Relaxed structures: C2/m Ni3Sn4(100) on C2/c Bi2Se3O10(100)

6 cells of Ni3Sn4(100) on 2 of Bi2Se3O10(100), with [010] along [001]; the film is strained by −0.7% and −4.9% in the plane and +2.7% along its normal. The learned potential PET-MAD placed the film on the substrate, for up to three pairs of terminations. DFT then relaxed up to 6 Å on each side of the interface, with the rest of the substrate held and the rest of the film rigid, and the same atoms of each slab alone.

The interface (24 Bi, 36 Ni, 120 O, 36 Se and 48 Sn atoms), relaxed in r2SCAN+rVV10:
264
Lattice="0 8.0286 0 -14.8337 0 0 0 0 50.4" pbc="T T F"
O -12.103 4.581 7.466
O -4.686 4.581 7.466
O -10.008 6.294 7.989
O -2.591 6.294 7.989
Se -10.785 4.921 8.323
Se -3.368 4.921 8.323
O -9.779 3.587 8.537
O -2.362 3.587 8.537
O -8.781 1.399 9.755
O -1.364 1.399 9.755
Se -14.413 3.93 9.878
Se -6.996 3.93 9.878
Se -8.218 7.856 9.919
Se -0.801 7.856 9.919
O -11.251 4.991 10.002
O -3.834 4.991 10.002
O -14.043 5.569 10.134
O -6.626 5.569 10.134
Bi -10.189 2.897 10.718
Bi -2.772 2.897 10.718
O -13.271 3.025 10.759
O -5.854 3.025 10.759
Bi -12.301 6.809 10.821
Bi -4.884 6.809 10.821
O -9.388 7.113 10.93
O -1.971 7.113 10.93
O -14.353 0.028 11.124
O -6.937 0.028 11.124
O -8.277 3.883 11.093
O -0.86 3.883 11.093
O -11.957 0.779 12.387
O -4.54 0.779 12.387
O -9.436 1.629 12.635
O -2.019 1.629 12.635
O -10.316 4.747 12.566
O -2.9 4.747 12.566
O -12.781 5.735 12.61
O -5.364 5.735 12.61
Bi -13.88 1.98 12.706
Bi -6.463 1.98 12.706
Bi -8.545 6.097 12.772
Bi -1.128 6.097 12.772
O -12.129 3.248 13.386
O -4.712 3.248 13.386
Se -10.63 0.907 13.575
Se -3.213 0.907 13.575
Se -11.681 4.854 13.624
Se -4.264 4.854 13.624
O -10.244 7.267 13.575
O -2.827 7.267 13.575
O -14.746 3.872 14.044
O -7.329 3.872 14.044
O -7.504 7.886 14.044
O -0.087 7.886 14.044
O -13.108 1.313 15.157
O -5.691 1.313 15.157
O -9.143 5.327 15.157
O -1.726 5.327 15.157
Se -8.253 3.958 15.416
Se -0.836 3.958 15.416
Se -13.998 7.972 15.416
Se -6.581 7.972 15.416
O -9.143 2.588 15.675
O -1.726 2.588 15.675
O -13.108 6.603 15.675
O -5.691 6.603 15.675
O -7.504 0.029 16.789
O -0.087 0.029 16.789
O -14.746 4.043 16.789
O -7.329 4.043 16.789
Se -11.679 2.959 17.205
Se -4.262 2.959 17.205
Se -10.572 6.973 17.205
Se -3.155 6.973 17.205
O -10.188 0.603 17.261
O -2.772 0.603 17.261
O -12.062 4.617 17.261
O -4.645 4.617 17.261
Bi -8.496 1.843 18.07
Bi -1.079 1.843 18.07
Bi -13.754 5.857 18.07
Bi -6.337 5.857 18.07
O -12.877 2.198 18.165
O -5.461 2.198 18.165
O -9.373 6.212 18.165
O -1.956 6.212 18.165
O -10.399 3.033 18.419
O -2.982 3.033 18.419
O -11.851 7.047 18.419
O -4.435 7.047 18.419
O -8.143 3.907 19.68
O -0.726 3.907 19.68
O -14.107 7.921 19.68
O -6.691 7.921 19.68
O -9.169 0.728 19.934
O -1.752 0.728 19.934
O -13.082 4.742 19.934
O -5.665 4.742 19.934
Bi -12.205 1.083 20.03
Bi -4.788 1.083 20.03
Bi -10.046 5.097 20.03
Bi -2.629 5.097 20.03
O -13.897 2.323 20.838
O -6.48 2.323 20.838
O -8.354 6.337 20.838
O -0.937 6.337 20.838
Se -14.28 3.981 20.895
Se -6.863 3.981 20.895
Se -7.971 7.996 20.895
Se -0.554 7.996 20.895
O -11.213 2.897 21.311
O -3.796 2.897 21.311
O -11.038 6.911 21.311
O -3.621 6.911 21.311
O -12.851 0.337 22.425
O -5.434 0.337 22.425
O -9.399 4.352 22.425
O -1.982 4.352 22.425
Se -10.289 2.982 22.683
Se -2.872 2.982 22.683
Se -11.961 6.997 22.683
Se -4.545 6.997 22.683
O -9.399 1.613 22.942
O -1.982 1.613 22.942
O -12.851 5.627 22.942
O -5.434 5.627 22.942
O -11.213 3.068 24.056
O -3.796 3.068 24.056
O -11.038 7.082 24.056
O -3.621 7.082 24.056
Se -14.326 2.053 24.371
O -13.861 3.669 24.447
Se -0.583 6.187 24.443
Se -6.939 2.051 24.456
O -6.409 3.631 24.547
Se -7.98 5.986 24.623
O -8.318 7.688 24.791
O -0.89 7.813 24.787
Bi -12.206 4.891 25.337
O -1.771 5.327 25.304
Bi -10.078 0.847 25.359
Bi -2.764 1.078 25.417
O -13.188 1.246 25.412
O -5.799 1.222 25.494
O -0.807 2.239 25.503
O -9.185 5.188 25.511
O -8.273 2.229 25.579
Bi -4.693 4.745 25.57
O -14.104 6.097 25.621
O -6.71 6.018 25.801
O -3.038 3.106 26.598
O -10.48 2.916 27.039
Bi -13.907 0.125 27.12
Bi -1.27 4.067 27.061
O -12.04 6.829 27.062
O -4.558 6.853 27.142
Bi -6.486 0.111 27.195
O -12.923 3.802 27.208
O -9.573 7.679 27.209
O -5.667 3.795 27.343
O -2.125 7.861 27.285
Bi -8.57 3.957 27.44
O -12.3 1.359 28.102
O -7.939 1.799 28.112
O -0.489 1.931 28.088
O -4.963 1.327 28.244
Se -11.819 2.985 28.203
Se -10.727 6.985 28.249
O -10.203 5.385 28.337
O -2.662 5.452 28.271
Se -3.237 7.043 28.274
Se -4.723 3.014 28.582
Se -0.458 1.897 29.758
O -5.827 3.304 29.847
Se -8.037 1.725 29.857
O -8.979 3.189 29.95
O -14.564 0.408 30.051
O -9.151 0.445 30.071
O -14.343 3.231 30.111
O -1.963 2.028 30.371
Ni -5.178 3.362 31.609
Ni -9.031 3.689 31.832
Ni -14.118 7.953 31.846
Ni -14.03 3.742 31.906
Ni -9.059 8.01 31.914
Sn -3.378 5.099 32.097
Ni -3.446 7.513 32.359
Sn -7.964 5.837 32.542
Sn -12.915 5.869 32.543
Sn -3.321 1.927 32.603
Sn -12.719 1.796 32.675
Sn -7.657 1.85 32.87
Sn -1.061 7.721 33.525
Sn -0.911 3.899 33.647
Sn -5.697 7.662 33.586
Sn -10.734 3.866 33.652
Sn -10.716 7.812 33.72
Sn -5.793 3.916 33.901
Ni -13.297 7.824 34.308
Ni -13.229 3.845 34.357
Ni -8.319 3.858 34.427
Ni -8.22 7.84 34.392
Ni -3.322 3.818 34.481
Ni -3.362 7.875 34.669
Ni -1.927 1.831 35.025
Ni -11.82 5.851 35.099
Ni -11.822 1.807 35.162
Ni -6.871 5.844 35.186
Ni -1.931 5.836 35.157
Ni -6.858 1.853 35.305
Sn -14.356 1.802 35.593
Sn -14.331 5.85 35.649
Sn -9.378 1.823 35.696
Sn -4.391 5.835 35.749
Sn -9.372 5.856 35.699
Sn -4.409 1.842 35.757
Sn -12.139 3.833 36.82
Sn -12.137 7.842 36.823
Sn -2.186 3.817 36.868
Sn -7.196 3.857 36.904
Sn -7.16 7.836 36.854
Sn -2.193 7.863 36.91
Ni -10.783 1.825 37.772
Ni -5.838 1.825 37.772
Ni -0.894 1.825 37.772
Ni -10.783 5.84 37.772
Ni -5.838 5.84 37.772
Ni -0.894 5.84 37.772
Sn -14.427 3.835 38.693
Sn -9.482 3.835 38.693
Sn -4.537 3.835 38.693
Sn -14.427 7.849 38.693
Sn -9.482 7.849 38.693
Sn -4.537 7.849 38.693
Sn -12.198 1.828 39.842
Sn -7.253 1.828 39.842
Sn -2.309 1.828 39.842
Sn -12.198 5.842 39.842
Sn -7.253 5.842 39.842
Sn -2.309 5.842 39.842
Ni -14.691 1.829 40.334
Ni -9.747 1.829 40.334
Ni -4.802 1.829 40.334
Ni -14.691 5.843 40.334
Ni -9.747 5.843 40.334
Ni -4.802 5.843 40.334
Ni -13.266 3.836 41.089
Ni -8.321 3.836 41.089
Ni -3.377 3.836 41.089
Ni -13.266 7.85 41.089
Ni -8.321 7.85 41.089
Ni -3.377 7.85 41.089
Sn -10.839 3.835 41.885
Sn -5.895 3.835 41.885
Sn -0.95 3.835 41.885
Sn -10.839 7.849 41.885
Sn -5.895 7.849 41.885
Sn -0.95 7.849 41.885
Sn -13.609 1.833 42.847
Sn -8.665 1.833 42.847
Sn -3.72 1.833 42.847
Sn -13.609 5.847 42.847
Sn -8.665 5.847 42.847
Sn -3.72 5.847 42.847

The strained slab of C2/m Ni3Sn4(100) alone (36 Ni and 48 Sn atoms), relaxed in r2SCAN+rVV10:
84
Lattice="0 8.0286 0 -14.8337 0 0 0 0 25.6" pbc="T T F"
Sn -6.525 3.035 6.87
Ni -4.328 3.904 7.768
Ni -8.698 3.719 7.944
Ni -13.784 3.885 7.91
Sn -2.542 5.774 8.231
Sn -12.435 5.961 8.228
Sn -3.136 1.804 8.348
Sn -12.901 1.677 8.469
Sn -7.633 5.894 8.46
Ni -7.606 1.878 8.896
Ni -14.819 5.856 9.064
Ni -4.899 5.904 9.128
Sn -5.825 0.161 9.263
Sn -10.593 7.894 9.341
Sn -0.87 0.083 9.35
Sn -10.752 3.766 9.438
Sn -0.855 3.565 9.483
Sn -5.852 3.657 9.731
Ni -3.397 7.85 10.093
Ni -3.323 3.848 10.224
Ni -13.258 7.778 10.176
Ni -8.226 7.816 10.237
Ni -13.219 3.819 10.322
Ni -8.311 3.795 10.331
Ni -11.812 1.757 10.917
Ni -11.778 5.84 10.903
Ni -1.907 5.889 10.899
Ni -1.924 1.789 11.009
Ni -6.835 5.8 11.02
Ni -6.838 1.763 11.191
Sn -9.359 1.779 11.474
Sn -14.285 5.813 11.538
Sn -9.35 5.835 11.475
Sn -14.267 1.787 11.562
Sn -4.356 1.779 11.56
Sn -4.352 5.887 11.568
Sn -12.059 7.812 12.628
Sn -2.164 7.816 12.645
Sn -12.071 3.807 12.655
Sn -7.18 3.825 12.749
Sn -2.201 3.841 12.653
Sn -7.15 7.78 12.706
Ni -10.754 1.799 13.589
Ni -5.809 1.799 13.589
Ni -0.865 1.799 13.589
Ni -10.754 5.813 13.589
Ni -5.809 5.813 13.589
Ni -0.865 5.813 13.589
Sn -14.397 3.808 14.51
Sn -9.453 3.808 14.51
Sn -4.508 3.808 14.51
Sn -14.397 7.823 14.51
Sn -9.453 7.823 14.51
Sn -4.508 7.823 14.51
Sn -12.169 1.802 15.658
Sn -7.224 1.802 15.658
Sn -2.28 1.802 15.658
Sn -12.169 5.816 15.658
Sn -7.224 5.816 15.658
Sn -2.28 5.816 15.658
Ni -14.662 1.802 16.151
Ni -9.718 1.802 16.151
Ni -4.773 1.802 16.151
Ni -14.662 5.817 16.151
Ni -9.718 5.817 16.151
Ni -4.773 5.817 16.151
Ni -13.237 3.81 16.906
Ni -8.292 3.81 16.906
Ni -3.348 3.81 16.906
Ni -13.237 7.824 16.906
Ni -8.292 7.824 16.906
Ni -3.348 7.824 16.906
Sn -10.81 3.809 17.702
Sn -5.866 3.809 17.702
Sn -0.921 3.809 17.702
Sn -10.81 7.823 17.702
Sn -5.866 7.823 17.702
Sn -0.921 7.823 17.702
Sn -13.58 1.807 18.664
Sn -8.636 1.807 18.664
Sn -3.691 1.807 18.664
Sn -13.58 5.821 18.664
Sn -8.636 5.821 18.664
Sn -3.691 5.821 18.664

The interface (24 Bi, 36 Ni, 120 O, 36 Se and 48 Sn atoms), relaxed in r2SCAN+rVV10:
264
Lattice="0 8.0286 0 -14.8337 0 0 0 0 50.4" pbc="T T F"
O -12.103 4.581 7.423
O -4.686 4.581 7.423
O -10.008 6.294 7.946
O -2.591 6.294 7.946
Se -10.785 4.921 8.279
Se -3.368 4.921 8.279
O -9.779 3.587 8.494
O -2.362 3.587 8.494
O -8.781 1.399 9.711
O -1.364 1.399 9.711
Se -14.413 3.93 9.834
Se -6.996 3.93 9.834
Se -8.218 7.856 9.875
Se -0.801 7.856 9.875
O -11.251 4.991 9.959
O -3.834 4.991 9.959
O -14.043 5.569 10.09
O -6.626 5.569 10.09
Bi -10.189 2.897 10.675
Bi -2.772 2.897 10.675
O -13.271 3.025 10.716
O -5.854 3.025 10.716
Bi -12.301 6.809 10.777
Bi -4.884 6.809 10.777
O -9.388 7.113 10.887
O -1.971 7.113 10.887
O -8.277 3.883 11.049
O -0.86 3.883 11.049
O -14.353 0.028 11.08
O -6.937 0.028 11.08
O -11.957 0.779 12.343
O -4.54 0.779 12.343
O -10.316 4.747 12.522
O -2.9 4.747 12.522
O -9.436 1.629 12.591
O -2.019 1.629 12.591
O -12.781 5.735 12.566
O -5.364 5.735 12.566
Bi -13.88 1.98 12.662
Bi -6.463 1.98 12.662
Bi -8.545 6.097 12.728
Bi -1.128 6.097 12.728
O -12.129 3.248 13.343
O -4.712 3.248 13.343
Se -10.63 0.907 13.531
Se -3.213 0.907 13.531
O -10.244 7.267 13.532
O -2.827 7.267 13.532
Se -11.681 4.854 13.58
Se -4.264 4.854 13.58
O -14.746 3.872 14
O -7.329 3.872 14
O -7.504 7.886 14
O -0.087 7.886 14
O -13.108 1.313 15.114
O -5.691 1.313 15.114
O -9.143 5.327 15.114
O -1.726 5.327 15.114
Se -8.253 3.958 15.373
Se -0.836 3.958 15.373
Se -13.998 7.972 15.373
Se -6.581 7.972 15.373
O -9.143 2.588 15.632
O -1.726 2.588 15.632
O -13.108 6.603 15.632
O -5.691 6.603 15.632
O -7.504 0.029 16.745
O -0.087 0.029 16.745
O -14.746 4.043 16.745
O -7.329 4.043 16.745
O -10.188 0.603 17.218
O -2.772 0.603 17.218
Se -11.679 2.959 17.162
Se -4.262 2.959 17.162
O -12.062 4.617 17.218
O -4.645 4.617 17.218
Se -10.572 6.973 17.162
Se -3.155 6.973 17.162
Bi -8.496 1.843 18.026
Bi -1.079 1.843 18.026
Bi -13.754 5.857 18.026
Bi -6.337 5.857 18.026
O -12.877 2.198 18.122
O -5.461 2.198 18.122
O -9.373 6.212 18.122
O -1.956 6.212 18.122
O -10.399 3.033 18.376
O -2.982 3.033 18.376
O -11.851 7.047 18.376
O -4.435 7.047 18.376
O -8.143 3.907 19.637
O -0.726 3.907 19.637
O -14.107 7.921 19.637
O -6.691 7.921 19.637
O -9.169 0.728 19.891
O -1.752 0.728 19.891
O -13.082 4.742 19.891
O -5.665 4.742 19.891
Bi -12.205 1.083 19.986
Bi -4.788 1.083 19.986
Bi -10.046 5.097 19.986
Bi -2.629 5.097 19.986
O -13.897 2.323 20.795
O -6.48 2.323 20.795
O -8.354 6.337 20.795
O -0.937 6.337 20.795
Se -14.28 3.981 20.851
Se -6.863 3.981 20.851
Se -7.971 7.996 20.851
Se -0.554 7.996 20.851
O -11.213 2.897 21.267
O -3.796 2.897 21.267
O -11.038 6.911 21.267
O -3.621 6.911 21.267
O -12.851 0.337 22.381
O -5.434 0.337 22.381
O -9.399 4.352 22.381
O -1.982 4.352 22.381
Se -10.289 2.982 22.64
Se -2.872 2.982 22.64
Se -11.961 6.997 22.64
Se -4.545 6.997 22.64
O -9.399 1.613 22.899
O -1.982 1.613 22.899
O -12.851 5.627 22.899
O -5.434 5.627 22.899
O -11.213 3.068 24.012
O -3.796 3.068 24.012
O -11.038 7.082 24.012
O -3.621 7.082 24.012
Se -7.914 5.952 24.424
O -8.318 7.608 24.364
Se -14.372 2.031 24.518
Se -6.663 1.989 24.488
Se -0.512 6.071 24.529
O -0.943 7.704 24.613
O -13.891 3.643 24.666
O -6.45 3.686 24.657
Bi -9.874 0.796 25.287
Bi -2.75 0.868 25.323
Bi -12.096 4.868 25.304
O -9.13 5.191 25.343
Bi -4.784 4.969 25.373
O -13.232 1.181 25.503
O -5.509 1.299 25.458
O -1.724 5.288 25.452
O -8.041 2.025 25.634
O -0.895 2.191 25.608
O -14.041 6.113 25.727
O -6.693 6.079 25.696
O -10.202 3.019 26.826
O -3.053 3.054 26.949
O -11.598 6.738 27.009
Bi -8.216 3.981 27.126
O -4.401 6.899 27.105
O -9.121 7.623 27.105
O -12.623 3.784 27.238
Bi -1.118 4.052 27.217
O -1.996 7.92 27.22
Bi -13.497 0.031 27.296
O -5.457 3.939 27.322
Bi -6.523 0.181 27.706
O -11.741 1.254 27.828
Se -11.421 2.931 28.081
O -14.452 1.923 28.241
Se -10.267 6.898 28.163
Se -3.104 7.076 28.223
O -4.775 1.559 28.331
Se -4.27 3.155 28.267
O -9.715 5.318 28.283
O -2.443 5.503 28.292
O -7.977 1.949 28.382
O -1.621 2.974 29.462
Se -0.424 1.852 29.697
O -6.607 7.603 29.657
O -1.017 0.315 29.91
O -7.412 3.863 29.972
Se -7.948 2.22 30.113
O -9.589 2.329 30.476
O -14.176 2.248 30.878
Sn -11.481 4.424 31.625
Sn -11.462 7.955 31.638
Sn -6.248 7.962 31.653
Sn -6.334 4.177 31.879
Sn -1.478 4.358 31.936
Sn -1.446 0.013 32.154
Ni -10.208 2.169 32.382
Ni -5.185 2.073 32.725
Ni -0.223 2.172 32.705
Ni -5.094 6.081 32.817
Ni -10.078 6.159 32.805
Ni -0.082 6.154 32.889
Sn -8.704 0.154 33.411
Sn -8.761 4.107 33.506
Sn -13.558 0.132 33.649
Sn -13.587 4.125 33.644
Sn -3.747 4.075 33.647
Sn -3.855 0.09 33.653
Sn -11.43 2.122 34.58
Sn -6.546 2.104 34.793
Sn -1.55 2.138 34.775
Sn -11.486 6.126 34.772
Sn -6.56 6.125 34.813
Sn -1.579 6.062 34.845
Ni -8.987 2.097 35.201
Ni -4.066 2.095 35.24
Ni -13.888 2.118 35.294
Ni -8.999 6.144 35.258
Ni -4.081 6.104 35.295
Ni -13.941 6.127 35.38
Ni -2.647 0.102 36.116
Ni -12.528 0.123 36.191
Ni -7.603 0.113 36.172
Ni -12.521 4.095 36.184
Ni -7.618 4.098 36.165
Ni -2.666 4.086 36.206
Sn -10.069 0.129 36.626
Sn -10.068 4.093 36.64
Sn -5.115 0.095 36.711
Sn -0.173 0.114 36.686
Sn -5.134 4.108 36.693
Sn -0.16 4.095 36.708
Sn -12.841 2.103 37.863
Sn -7.897 2.103 37.863
Sn -2.952 2.103 37.863
Sn -12.841 6.117 37.863
Sn -7.897 6.117 37.863
Sn -2.952 6.117 37.863
Ni -11.52 0.096 38.728
Ni -6.575 0.096 38.728
Ni -1.631 0.096 38.728
Ni -11.52 4.11 38.728
Ni -6.575 4.11 38.728
Ni -1.631 4.11 38.728
Sn -10.204 2.103 39.629
Sn -5.259 2.103 39.629
Sn -0.315 2.103 39.629
Sn -10.204 6.117 39.629
Sn -5.259 6.117 39.629
Sn -0.315 6.117 39.629
Sn -12.855 0.094 40.906
Sn -7.911 0.094 40.906
Sn -2.966 0.094 40.906
Sn -12.855 4.109 40.906
Sn -7.911 4.109 40.906
Sn -2.966 4.109 40.906
Ni -10.4 0.096 41.246
Ni -5.455 0.096 41.246
Ni -0.51 0.096 41.246
Ni -10.4 4.11 41.246
Ni -5.455 4.11 41.246
Ni -0.51 4.11 41.246
Ni -13.934 2.102 41.976
Ni -8.989 2.102 41.976
Ni -4.045 2.102 41.976
Ni -13.934 6.116 41.976
Ni -8.989 6.116 41.976
Ni -4.045 6.116 41.976
Sn -11.418 2.101 42.77
Sn -6.473 2.101 42.77
Sn -1.528 2.101 42.77
Sn -11.418 6.116 42.77
Sn -6.473 6.116 42.77
Sn -1.528 6.116 42.77

The strained slab of C2/m Ni3Sn4(100) alone (36 Ni and 48 Sn atoms), relaxed in r2SCAN+rVV10:
84
Lattice="0 8.0286 0 -14.8337 0 0 0 0 24" pbc="T T F"
Sn -11.164 0.055 6.422
Sn -6.219 0.055 6.422
Sn -1.275 0.055 6.422
Sn -11.164 4.069 6.422
Sn -6.219 4.069 6.422
Sn -1.275 4.069 6.422
Ni -10.006 2.062 7.492
Ni -5.061 2.062 7.492
Ni -0.117 2.062 7.492
Ni -10.006 6.076 7.492
Ni -5.061 6.076 7.492
Ni -0.117 6.076 7.492
Sn -13.51 0.055 8.26
Sn -8.566 0.055 8.26
Sn -3.621 0.055 8.26
Sn -13.51 4.069 8.26
Sn -8.566 4.069 8.26
Sn -3.621 4.069 8.26
Sn -11.441 2.062 9.458
Sn -6.497 2.062 9.458
Sn -1.552 2.062 9.458
Sn -11.441 6.076 9.458
Sn -6.497 6.076 9.458
Sn -1.552 6.076 9.458
Ni -13.901 2.062 9.993
Ni -8.956 2.062 9.993
Ni -4.011 2.062 9.993
Ni -13.901 6.076 9.993
Ni -8.956 6.076 9.993
Ni -4.011 6.076 9.993
Ni -12.517 0.055 10.896
Ni -7.572 0.055 10.896
Ni -2.628 0.055 10.896
Ni -12.517 4.069 10.896
Ni -7.572 4.069 10.896
Ni -2.628 4.069 10.896
Sn -10.037 0.055 11.358
Sn -5.093 0.055 11.358
Sn -0.148 0.055 11.358
Sn -10.037 4.069 11.358
Sn -5.093 4.069 11.358
Sn -0.148 4.069 11.358
Sn -12.812 2.062 12.56
Sn -7.868 2.062 12.56
Sn -2.923 2.062 12.56
Sn -12.812 6.076 12.56
Sn -7.868 6.076 12.56
Sn -2.923 6.076 12.56
Ni -11.491 0.054 13.426
Ni -6.546 0.054 13.426
Ni -1.601 0.054 13.426
Ni -11.491 4.069 13.426
Ni -6.546 4.069 13.426
Ni -1.601 4.069 13.426
Sn -10.175 2.062 14.327
Sn -5.23 2.062 14.327
Sn -0.285 2.062 14.327
Sn -10.175 6.076 14.327
Sn -5.23 6.076 14.327
Sn -0.285 6.076 14.327
Sn -12.826 0.053 15.603
Sn -7.881 0.053 15.603
Sn -2.937 0.053 15.603
Sn -12.826 4.067 15.603
Sn -7.881 4.067 15.603
Sn -2.937 4.067 15.603
Ni -10.37 0.055 15.944
Ni -5.426 0.055 15.944
Ni -0.481 0.055 15.944
Ni -10.37 4.069 15.944
Ni -5.426 4.069 15.944
Ni -0.481 4.069 15.944
Ni -13.905 2.061 16.674
Ni -8.96 2.061 16.674
Ni -4.016 2.061 16.674
Ni -13.905 6.075 16.674
Ni -8.96 6.075 16.674
Ni -4.016 6.075 16.674
Sn -11.388 2.06 17.467
Sn -6.444 2.06 17.467
Sn -1.499 2.06 17.467
Sn -11.388 6.074 17.467
Sn -6.444 6.074 17.467
Sn -1.499 6.074 17.467
